Relaxed structures from a DFT study of gaseous Ru(acac)(cod); name: (acetylacetonato)(1,5-cyclooctadiene)ruthenium

They can include metastable forms and fragments. An ion may have rearranged or come apart. Learned potentials proposed many of the starting structures.

The neutral form of Ru(acac)(cod) (13 C, 19 H, 2 O and 1 Ru atoms, doublet), relaxed in ωB97X-D3(BJ):
35
pbc="F F F"
Ru 0.101 -0.039 -0.017
C -2.221 3.385 1.367
C -1.927 2.003 0.829
O -0.691 1.734 0.702
C -3.001 1.146 0.522
C -2.896 -0.161 0.012
C -4.159 -0.948 -0.256
O -1.818 -0.777 -0.261
H -3.297 3.583 1.463
H -1.77 4.133 0.696
H -1.739 3.496 2.35
H -4.006 1.531 0.696
H -5.07 -0.385 -0.011
H -4.133 -1.877 0.333
H -4.181 -1.237 -1.318
C 2.583 -0.821 1.474
C 2.299 -2.061 0.605
C 0.945 -1.965 -0.093
C 0.778 -1.454 -1.403
C 1.905 -0.893 -2.255
C 2.769 0.125 -1.487
C 1.965 0.853 -0.413
C 1.905 0.429 0.936
H 3.672 -0.659 1.587
H 2.195 -0.997 2.491
H 2.322 -2.965 1.233
H 3.093 -2.201 -0.146
H 0.179 -2.672 0.25
H -0.091 -1.821 -1.964
H 2.529 -1.709 -2.667
H 1.446 -0.395 -3.125
H 3.638 -0.369 -1.027
H 3.186 0.862 -2.192
H 1.786 1.921 -0.591
H 1.701 1.206 1.685

The cation of Ru(acac)(cod) (13 C, 19 H, 2 O and 1 Ru atoms, charge +1, triplet), relaxed in ωB97X-D3(BJ):
35
pbc="F F F"
Ru 0.052 -0.026 0.004
C -2.18 3.384 1.359
C -1.953 1.999 0.831
O -0.715 1.664 0.705
C -3.031 1.16 0.521
C -2.913 -0.147 0.029
C -4.129 -0.979 -0.252
O -1.791 -0.729 -0.218
H -3.246 3.629 1.434
H -1.68 4.109 0.698
H -1.712 3.471 2.353
H -4.035 1.549 0.682
H -5.059 -0.446 -0.018
H -4.076 -1.905 0.34
H -4.13 -1.269 -1.314
C 2.546 -0.838 1.504
C 2.323 -2.059 0.596
C 0.988 -2.012 -0.135
C 0.797 -1.505 -1.421
C 1.85 -0.835 -2.282
C 2.762 0.126 -1.5
C 2.026 0.862 -0.387
C 1.968 0.446 0.943
H 3.62 -0.695 1.713
H 2.071 -1.016 2.482
H 2.355 -2.973 1.206
H 3.133 -2.161 -0.14
H 0.201 -2.675 0.246
H -0.107 -1.832 -1.949
H 2.446 -1.608 -2.798
H 1.326 -0.28 -3.075
H 3.624 -0.402 -1.072
H 3.179 0.871 -2.193
H 1.782 1.915 -0.577
H 1.707 1.21 1.685

The anion of Ru(acac)(cod) (13 C, 19 H, 2 O and 1 Ru atoms, charge -1, singlet), relaxed in ωB97X-D3(BJ):
35
pbc="F F F"
Ru 0.126 -0.048 -0.023
C -2.274 3.422 1.317
C -1.948 2.03 0.792
O -0.72 1.793 0.645
C -3.024 1.155 0.516
C -2.918 -0.172 0.037
C -4.204 -0.948 -0.212
O -1.859 -0.807 -0.209
H -3.354 3.594 1.435
H -1.859 4.17 0.625
H -1.774 3.561 2.289
H -4.031 1.539 0.688
H -5.108 -0.364 0.013
H -4.195 -1.859 0.407
H -4.228 -1.267 -1.266
C 2.606 -0.852 1.466
C 2.299 -2.09 0.6
C 0.937 -1.953 -0.086
C 0.796 -1.407 -1.408
C 1.961 -0.893 -2.245
C 2.801 0.142 -1.469
C 1.954 0.849 -0.408
C 1.881 0.384 0.95
H 3.703 -0.69 1.553
H 2.242 -1.038 2.493
H 2.317 -2.999 1.228
H 3.094 -2.239 -0.153
H 0.203 -2.722 0.204
H -0.035 -1.805 -2.013
H 2.601 -1.718 -2.626
H 1.529 -0.403 -3.136
H 3.674 -0.345 -1
H 3.222 0.883 -2.172
H 1.854 1.936 -0.556
H 1.732 1.158 1.722
